Relaxed structures from a DFT study of C2H6 adsorbed on Ir(111)

They can include metastable forms and reference structures, such as a clean host or a free molecule. Learned potentials proposed many of the starting structures, and made any amorphous part.

A slab (C2H6Ir96), relaxed in rev-vdW-DF2 with the first 64 atoms held:
104
Lattice="10.9144 0 0 -5.4572 9.4522 0 0 0 30" pbc="T T F"
Ir 1.364 0.788 6
Ir 4.093 0.788 6
Ir 6.822 0.788 6
Ir 9.55 0.788 6
Ir 0 3.151 6
Ir 2.729 3.151 6
Ir 5.457 3.151 6
Ir 8.186 3.151 6
Ir -1.364 5.514 6
Ir 1.364 5.514 6
Ir 4.093 5.514 6
Ir 6.822 5.514 6
Ir -2.729 7.877 6
Ir 0 7.877 6
Ir 2.729 7.877 6
Ir 5.457 7.877 6
Ir 0 0 8.228
Ir 2.729 0 8.228
Ir 5.457 0 8.228
Ir 8.186 0 8.228
Ir -1.364 2.363 8.228
Ir 1.364 2.363 8.228
Ir 4.093 2.363 8.228
Ir 6.822 2.363 8.228
Ir -2.729 4.726 8.228
Ir 0 4.726 8.228
Ir 2.729 4.726 8.228
Ir 5.457 4.726 8.228
Ir -4.093 7.089 8.228
Ir -1.364 7.089 8.228
Ir 1.364 7.089 8.228
Ir 4.093 7.089 8.228
Ir 0 1.575 10.456
Ir 2.729 1.575 10.456
Ir 5.457 1.575 10.456
Ir 8.186 1.575 10.456
Ir -1.364 3.938 10.456
Ir 1.364 3.938 10.456
Ir 4.093 3.938 10.456
Ir 6.822 3.938 10.456
Ir -2.729 6.301 10.456
Ir 0 6.301 10.456
Ir 2.729 6.301 10.456
Ir 5.457 6.301 10.456
Ir -4.093 8.665 10.456
Ir -1.364 8.665 10.456
Ir 1.364 8.665 10.456
Ir 4.093 8.665 10.456
Ir 1.364 0.788 12.684
Ir 4.093 0.788 12.684
Ir 6.822 0.788 12.684
Ir 9.55 0.788 12.684
Ir 0 3.151 12.684
Ir 2.729 3.151 12.684
Ir 5.457 3.151 12.684
Ir 8.186 3.151 12.684
Ir -1.364 5.514 12.684
Ir 1.364 5.514 12.684
Ir 4.093 5.514 12.684
Ir 6.822 5.514 12.684
Ir -2.729 7.877 12.684
Ir 0 7.877 12.684
Ir 2.729 7.877 12.684
Ir 5.457 7.877 12.684
Ir -1.36 2.361 14.902
Ir 1.369 2.361 14.901
Ir 4.096 2.361 14.901
Ir 6.826 2.36 14.904
Ir -2.725 4.724 14.903
Ir 0.005 4.723 14.901
Ir 2.733 4.723 14.902
Ir 5.461 4.724 14.902
Ir -4.089 7.087 14.903
Ir -1.36 7.087 14.903
Ir 1.368 7.087 14.905
Ir 4.097 7.087 14.902
Ir -2.725 9.45 14.902
Ir 0.005 9.449 14.904
Ir 2.732 9.45 14.906
Ir -5.453 9.45 14.901
Ir 0.014 1.568 17.084
Ir 2.741 1.568 17.084
Ir 5.466 1.571 17.082
Ir 8.2 1.572 17.087
Ir -1.351 3.932 17.085
Ir 1.377 3.931 17.084
Ir 4.106 3.931 17.084
Ir 6.834 3.933 17.085
Ir -2.716 6.294 17.085
Ir 0.011 6.292 17.084
Ir 2.744 6.291 17.084
Ir 5.47 6.294 17.085
Ir -4.08 8.657 17.085
Ir -1.355 8.656 17.084
Ir 1.376 8.655 17.093
Ir 4.112 8.655 17.082
H 1.471 8.662 19.482
H 8.063 1.469 19.704
H 9.064 0.201 20.444
H 5.958 0.284 20.513
C 8.1 0.726 20.527
C 1.468 9.217 20.451
H 1.506 8.451 21.239
H 8.099 1.294 21.469

A slab (C2H6Ir96), relaxed in rev-vdW-DF2 with the first 64 atoms held:
104
Lattice="10.9144 0 0 -5.4572 9.4522 0 0 0 30" pbc="T T F"
Ir 1.364 0.788 6
Ir 4.093 0.788 6
Ir 6.822 0.788 6
Ir 9.55 0.788 6
Ir 0 3.151 6
Ir 2.729 3.151 6
Ir 5.457 3.151 6
Ir 8.186 3.151 6
Ir -1.364 5.514 6
Ir 1.364 5.514 6
Ir 4.093 5.514 6
Ir 6.822 5.514 6
Ir -2.729 7.877 6
Ir 0 7.877 6
Ir 2.729 7.877 6
Ir 5.457 7.877 6
Ir 0 0 8.228
Ir 2.729 0 8.228
Ir 5.457 0 8.228
Ir 8.186 0 8.228
Ir -1.364 2.363 8.228
Ir 1.364 2.363 8.228
Ir 4.093 2.363 8.228
Ir 6.822 2.363 8.228
Ir -2.729 4.726 8.228
Ir 0 4.726 8.228
Ir 2.729 4.726 8.228
Ir 5.457 4.726 8.228
Ir -4.093 7.089 8.228
Ir -1.364 7.089 8.228
Ir 1.364 7.089 8.228
Ir 4.093 7.089 8.228
Ir 0 1.575 10.456
Ir 2.729 1.575 10.456
Ir 5.457 1.575 10.456
Ir 8.186 1.575 10.456
Ir -1.364 3.938 10.456
Ir 1.364 3.938 10.456
Ir 4.093 3.938 10.456
Ir 6.822 3.938 10.456
Ir -2.729 6.301 10.456
Ir 0 6.301 10.456
Ir 2.729 6.301 10.456
Ir 5.457 6.301 10.456
Ir -4.093 8.665 10.456
Ir -1.364 8.665 10.456
Ir 1.364 8.665 10.456
Ir 4.093 8.665 10.456
Ir 1.364 0.788 12.684
Ir 4.093 0.788 12.684
Ir 6.822 0.788 12.684
Ir 9.55 0.788 12.684
Ir 0 3.151 12.684
Ir 2.729 3.151 12.684
Ir 5.457 3.151 12.684
Ir 8.186 3.151 12.684
Ir -1.364 5.514 12.684
Ir 1.364 5.514 12.684
Ir 4.093 5.514 12.684
Ir 6.822 5.514 12.684
Ir -2.729 7.877 12.684
Ir 0 7.877 12.684
Ir 2.729 7.877 12.684
Ir 5.457 7.877 12.684
Ir -1.36 2.361 14.901
Ir 1.368 2.361 14.901
Ir 4.098 2.36 14.904
Ir 6.826 2.361 14.903
Ir -2.724 4.723 14.901
Ir 0.004 4.724 14.902
Ir 2.732 4.724 14.902
Ir 5.461 4.724 14.903
Ir -4.089 7.087 14.903
Ir -1.36 7.087 14.903
Ir 1.368 7.087 14.902
Ir 4.097 7.087 14.903
Ir -5.454 9.45 14.902
Ir -2.724 9.45 14.903
Ir 0.003 9.45 14.906
Ir 2.733 9.45 14.902
Ir 0.013 1.568 17.084
Ir 2.737 1.57 17.082
Ir 5.471 1.571 17.09
Ir 8.201 1.568 17.084
Ir -1.352 3.931 17.084
Ir 1.377 3.931 17.084
Ir 4.105 3.934 17.085
Ir 6.835 3.933 17.084
Ir -2.717 6.293 17.085
Ir 0.014 6.292 17.084
Ir 2.741 6.294 17.085
Ir 5.47 6.294 17.085
Ir -4.083 8.657 17.084
Ir -1.353 8.654 17.09
Ir 1.382 8.654 17.082
Ir 4.106 8.657 17.085
H 5.354 1.53 19.587
H -1.233 8.711 19.603
H 3.234 0.442 20.485
H 6.341 0.363 20.493
C 5.373 0.886 20.494
C -1.256 9.37 20.499
H 5.347 1.567 21.358
H -1.235 8.705 21.375

A slab (C2H6Ir96), relaxed in rev-vdW-DF2 with the first 64 atoms held:
104
Lattice="10.9144 0 0 -5.4572 9.4522 0 0 0 30" pbc="T T F"
Ir 1.364 0.788 6
Ir 4.093 0.788 6
Ir 6.822 0.788 6
Ir 9.55 0.788 6
Ir 0 3.151 6
Ir 2.729 3.151 6
Ir 5.457 3.151 6
Ir 8.186 3.151 6
Ir -1.364 5.514 6
Ir 1.364 5.514 6
Ir 4.093 5.514 6
Ir 6.822 5.514 6
Ir -2.729 7.877 6
Ir 0 7.877 6
Ir 2.729 7.877 6
Ir 5.457 7.877 6
Ir 0 0 8.228
Ir 2.729 0 8.228
Ir 5.457 0 8.228
Ir 8.186 0 8.228
Ir -1.364 2.363 8.228
Ir 1.364 2.363 8.228
Ir 4.093 2.363 8.228
Ir 6.822 2.363 8.228
Ir -2.729 4.726 8.228
Ir 0 4.726 8.228
Ir 2.729 4.726 8.228
Ir 5.457 4.726 8.228
Ir -4.093 7.089 8.228
Ir -1.364 7.089 8.228
Ir 1.364 7.089 8.228
Ir 4.093 7.089 8.228
Ir 0 1.575 10.456
Ir 2.729 1.575 10.456
Ir 5.457 1.575 10.456
Ir 8.186 1.575 10.456
Ir -1.364 3.938 10.456
Ir 1.364 3.938 10.456
Ir 4.093 3.938 10.456
Ir 6.822 3.938 10.456
Ir -2.729 6.301 10.456
Ir 0 6.301 10.456
Ir 2.729 6.301 10.456
Ir 5.457 6.301 10.456
Ir -4.093 8.665 10.456
Ir -1.364 8.665 10.456
Ir 1.364 8.665 10.456
Ir 4.093 8.665 10.456
Ir 1.364 0.788 12.684
Ir 4.093 0.788 12.684
Ir 6.822 0.788 12.684
Ir 9.55 0.788 12.684
Ir 0 3.151 12.684
Ir 2.729 3.151 12.684
Ir 5.457 3.151 12.684
Ir 8.186 3.151 12.684
Ir -1.364 5.514 12.684
Ir 1.364 5.514 12.684
Ir 4.093 5.514 12.684
Ir 6.822 5.514 12.684
Ir -2.729 7.877 12.684
Ir 0 7.877 12.684
Ir 2.729 7.877 12.684
Ir 5.457 7.877 12.684
Ir -1.36 2.36 14.904
Ir 1.369 2.361 14.902
Ir 4.097 2.361 14.901
Ir 6.825 2.361 14.901
Ir -2.724 4.724 14.902
Ir 0.004 4.724 14.903
Ir 2.733 4.723 14.901
Ir 5.461 4.723 14.902
Ir -4.089 7.087 14.902
Ir -1.36 7.086 14.903
Ir 1.368 7.087 14.903
Ir 4.097 7.087 14.905
Ir -5.454 9.45 14.906
Ir 0.003 9.45 14.902
Ir 2.733 9.449 14.904
Ir -2.724 9.45 14.901
Ir 0.014 1.572 17.087
Ir 2.743 1.568 17.084
Ir 5.47 1.568 17.084
Ir 8.195 1.571 17.083
Ir -1.352 3.932 17.085
Ir 1.378 3.932 17.085
Ir 4.106 3.931 17.084
Ir 6.834 3.931 17.084
Ir -2.716 6.294 17.085
Ir 0.013 6.294 17.085
Ir 2.739 6.291 17.084
Ir 5.473 6.291 17.084
Ir -4.074 8.655 17.082
Ir -1.351 8.657 17.085
Ir 1.373 8.656 17.084
Ir 4.105 8.655 17.094
H 4.192 8.646 19.465
H -0.118 1.441 19.745
H 0.893 0.145 20.421
C -0.067 0.67 20.54
C 4.211 9.167 20.453
H 8.703 0.234 20.551
H 4.261 8.373 21.212
H -0.049 1.203 21.502

A slab (C2H6Ir96), relaxed in rev-vdW-DF2 with the first 64 atoms held:
104
Lattice="10.9144 0 0 -5.4572 9.4522 0 0 0 30" pbc="T T F"
Ir 1.364 0.788 6
Ir 4.093 0.788 6
Ir 6.822 0.788 6
Ir 9.55 0.788 6
Ir 0 3.151 6
Ir 2.729 3.151 6
Ir 5.457 3.151 6
Ir 8.186 3.151 6
Ir -1.364 5.514 6
Ir 1.364 5.514 6
Ir 4.093 5.514 6
Ir 6.822 5.514 6
Ir -2.729 7.877 6
Ir 0 7.877 6
Ir 2.729 7.877 6
Ir 5.457 7.877 6
Ir 0 0 8.228
Ir 2.729 0 8.228
Ir 5.457 0 8.228
Ir 8.186 0 8.228
Ir -1.364 2.363 8.228
Ir 1.364 2.363 8.228
Ir 4.093 2.363 8.228
Ir 6.822 2.363 8.228
Ir -2.729 4.726 8.228
Ir 0 4.726 8.228
Ir 2.729 4.726 8.228
Ir 5.457 4.726 8.228
Ir -4.093 7.089 8.228
Ir -1.364 7.089 8.228
Ir 1.364 7.089 8.228
Ir 4.093 7.089 8.228
Ir 0 1.575 10.456
Ir 2.729 1.575 10.456
Ir 5.457 1.575 10.456
Ir 8.186 1.575 10.456
Ir -1.364 3.938 10.456
Ir 1.364 3.938 10.456
Ir 4.093 3.938 10.456
Ir 6.822 3.938 10.456
Ir -2.729 6.301 10.456
Ir 0 6.301 10.456
Ir 2.729 6.301 10.456
Ir 5.457 6.301 10.456
Ir -4.093 8.665 10.456
Ir -1.364 8.665 10.456
Ir 1.364 8.665 10.456
Ir 4.093 8.665 10.456
Ir 1.364 0.788 12.684
Ir 4.093 0.788 12.684
Ir 6.822 0.788 12.684
Ir 9.55 0.788 12.684
Ir 0 3.151 12.684
Ir 2.729 3.151 12.684
Ir 5.457 3.151 12.684
Ir 8.186 3.151 12.684
Ir -1.364 5.514 12.684
Ir 1.364 5.514 12.684
Ir 4.093 5.514 12.684
Ir 6.822 5.514 12.684
Ir -2.729 7.877 12.684
Ir 0 7.877 12.684
Ir 2.729 7.877 12.684
Ir 5.457 7.877 12.684
Ir -1.361 2.361 14.904
Ir 1.368 2.361 14.902
Ir 4.097 2.361 14.903
Ir 6.826 2.36 14.905
Ir -2.724 4.724 14.901
Ir 0.004 4.723 14.902
Ir 2.732 4.724 14.902
Ir 5.461 4.724 14.901
Ir -4.089 7.087 14.903
Ir -1.36 7.087 14.902
Ir 1.368 7.086 14.9
Ir 4.097 7.086 14.902
Ir -5.454 9.45 14.903
Ir -2.725 9.45 14.903
Ir 0.004 9.451 14.905
Ir 2.732 9.45 14.904
Ir 0.015 1.568 17.085
Ir 2.74 1.567 17.084
Ir 5.467 1.567 17.09
Ir 8.202 1.568 17.091
Ir -1.351 3.933 17.084
Ir 1.377 3.931 17.084
Ir 4.105 3.933 17.084
Ir 6.834 3.937 17.083
Ir -2.716 6.294 17.085
Ir 0.013 6.294 17.084
Ir 2.741 6.294 17.084
Ir 5.47 6.294 17.085
Ir -4.08 8.657 17.085
Ir -1.353 8.655 17.085
Ir 1.377 8.652 17.082
Ir 4.107 8.655 17.084
H 5.578 1.49 19.615
H 8.112 1.638 19.577
H 7.594 0.204 20.489
C 7.568 1.304 20.488
C 6.147 1.842 20.502
H 6.122 2.942 20.482
H 8.153 1.665 21.348
H 5.588 1.501 21.387

A slab (C2H6Ir96), relaxed in rev-vdW-DF2 with the first 64 atoms held:
104
Lattice="10.9144 0 0 -5.4572 9.4522 0 0 0 30" pbc="T T F"
Ir 1.364 0.788 6
Ir 4.093 0.788 6
Ir 6.822 0.788 6
Ir 9.55 0.788 6
Ir 0 3.151 6
Ir 2.729 3.151 6
Ir 5.457 3.151 6
Ir 8.186 3.151 6
Ir -1.364 5.514 6
Ir 1.364 5.514 6
Ir 4.093 5.514 6
Ir 6.822 5.514 6
Ir -2.729 7.877 6
Ir 0 7.877 6
Ir 2.729 7.877 6
Ir 5.457 7.877 6
Ir 0 0 8.228
Ir 2.729 0 8.228
Ir 5.457 0 8.228
Ir 8.186 0 8.228
Ir -1.364 2.363 8.228
Ir 1.364 2.363 8.228
Ir 4.093 2.363 8.228
Ir 6.822 2.363 8.228
Ir -2.729 4.726 8.228
Ir 0 4.726 8.228
Ir 2.729 4.726 8.228
Ir 5.457 4.726 8.228
Ir -4.093 7.089 8.228
Ir -1.364 7.089 8.228
Ir 1.364 7.089 8.228
Ir 4.093 7.089 8.228
Ir 0 1.575 10.456
Ir 2.729 1.575 10.456
Ir 5.457 1.575 10.456
Ir 8.186 1.575 10.456
Ir -1.364 3.938 10.456
Ir 1.364 3.938 10.456
Ir 4.093 3.938 10.456
Ir 6.822 3.938 10.456
Ir -2.729 6.301 10.456
Ir 0 6.301 10.456
Ir 2.729 6.301 10.456
Ir 5.457 6.301 10.456
Ir -4.093 8.665 10.456
Ir -1.364 8.665 10.456
Ir 1.364 8.665 10.456
Ir 4.093 8.665 10.456
Ir 1.364 0.788 12.684
Ir 4.093 0.788 12.684
Ir 6.822 0.788 12.684
Ir 9.55 0.788 12.684
Ir 0 3.151 12.684
Ir 2.729 3.151 12.684
Ir 5.457 3.151 12.684
Ir 8.186 3.151 12.684
Ir -1.364 5.514 12.684
Ir 1.364 5.514 12.684
Ir 4.093 5.514 12.684
Ir 6.822 5.514 12.684
Ir -2.729 7.877 12.684
Ir 0 7.877 12.684
Ir 2.729 7.877 12.684
Ir 5.457 7.877 12.684
Ir -1.36 2.36 14.904
Ir 1.369 2.361 14.902
Ir 4.097 2.361 14.901
Ir 6.825 2.361 14.901
Ir -2.725 4.724 14.902
Ir 0.004 4.724 14.903
Ir 2.733 4.723 14.901
Ir 5.461 4.723 14.902
Ir -4.089 7.087 14.902
Ir -1.36 7.086 14.903
Ir 1.368 7.087 14.903
Ir 4.097 7.087 14.905
Ir -5.454 9.45 14.906
Ir 0.003 9.45 14.902
Ir 2.733 9.449 14.904
Ir -2.724 9.45 14.901
Ir 0.014 1.572 17.088
Ir 2.743 1.567 17.084
Ir 5.47 1.568 17.084
Ir 8.195 1.571 17.082
Ir -1.352 3.933 17.085
Ir 1.378 3.932 17.085
Ir 4.106 3.931 17.084
Ir 6.834 3.931 17.084
Ir -2.716 6.294 17.085
Ir 0.013 6.294 17.085
Ir 2.739 6.292 17.084
Ir 5.472 6.291 17.084
Ir -4.074 8.655 17.082
Ir -1.351 8.657 17.085
Ir 1.373 8.656 17.084
Ir 4.105 8.655 17.093
H 4.194 8.653 19.482
H -0.126 1.459 19.708
H 0.87 0.191 20.455
H 8.678 0.277 20.507
C -0.093 0.716 20.531
C 4.188 9.209 20.45
H 4.221 8.443 21.239
H -0.1 1.286 21.473
